Relaxed structures: I4/mmm Bi2O2Se(103) on Pm-3m SrTiO3(110)

2 cells of Bi2O2Se(103) on 3 of SrTiO3(110), with [010] along [001]; the film is strained by +0.4% and −2.0% in the plane and +1.6% along its normal. The learned potential PET-MAD placed the film on the substrate, for up to three pairs of terminations. DFT then relaxed up to 6 Å on each side of the interface, with the rest of the substrate held and the rest of the film rigid, and the same atoms of each slab alone.

The strained slab of I4/mmm Bi2O2Se(103) alone (32 Bi, 32 O and 16 Se atoms), relaxed in r2SCAN+rVV10:
80
Lattice="3.902 0 0 0 16.5547 0 0 0 34.56" pbc="T T F"
O 1.968 7.806 6.654
O 3.708 16.084 6.655
Bi 3.722 1.769 7.259
Bi 1.954 10.046 7.258
Se 1.776 4.108 7.523
Bi 0.245 6.937 7.507
Se 0 12.385 7.522
Bi 1.527 15.214 7.507
O 1.774 0.809 8.082
O 0.001 9.087 8.082
O 3.757 2.02 9.462
O 1.921 10.297 9.461
Bi 3.788 4.305 9.956
Bi 1.893 12.582 9.956
Se 1.753 6.863 10.074
Se 0.021 15.139 10.074
Bi 1.789 1.17 10.348
Bi 3.89 9.448 10.349
O 1.819 3.357 10.903
O 3.858 11.635 10.903
O 3.814 4.689 12.294
O 1.863 12.966 12.294
Bi 3.814 6.964 12.89
Bi 1.863 15.241 12.89
Se 3.813 1.201 13.015
Se 1.862 9.478 13.015
Bi 1.865 3.767 13.133
Bi 3.816 12.044 13.133
O 1.863 6.014 13.731
O 3.814 14.292 13.731
O 3.814 7.316 15.149
O 1.863 15.593 15.149
Bi 1.863 1.314 15.745
Bi 3.814 9.591 15.745
Se 3.813 3.828 15.871
Se 1.862 12.105 15.871
Bi 1.865 6.394 15.988
Bi 3.816 14.671 15.988
O 3.814 0.364 16.586
O 1.863 8.642 16.586
O 1.863 1.666 18.004
O 3.814 9.943 18.004
Bi 1.863 3.941 18.6
Bi 3.814 12.218 18.6
Se 3.813 6.455 18.726
Se 1.862 14.733 18.726
Bi 3.816 0.744 18.844
Bi 1.865 9.021 18.844
O 3.814 2.992 19.441
O 1.863 11.269 19.441
O 1.863 4.293 20.86
O 3.814 12.571 20.86
Bi 1.863 6.568 21.456
Bi 3.814 14.846 21.456
Se 1.862 0.805 21.581
Se 3.813 9.083 21.581
Bi 3.816 3.372 21.699
Bi 1.865 11.649 21.699
O 3.814 5.619 22.297
O 1.863 13.896 22.297
O 1.858 6.964 23.676
O 3.809 15.242 23.676
Bi 3.804 0.892 24.201
Bi 1.853 9.169 24.201
Se 1.884 3.437 24.473
Se 3.835 11.715 24.473
Bi 3.818 6.015 24.646
Bi 1.867 14.293 24.646
O 1.853 0.017 25.111
O 3.804 8.295 25.111
O 3.795 1.225 26.507
O 1.844 9.502 26.507
Se 1.854 6.168 27.047
Se 3.805 14.446 27.047
Bi 3.741 3.364 27.052
Bi 1.79 11.641 27.052
Bi 1.841 0.278 27.313
Bi 3.792 8.556 27.313
O 1.838 2.521 27.868
O 3.789 10.798 27.868
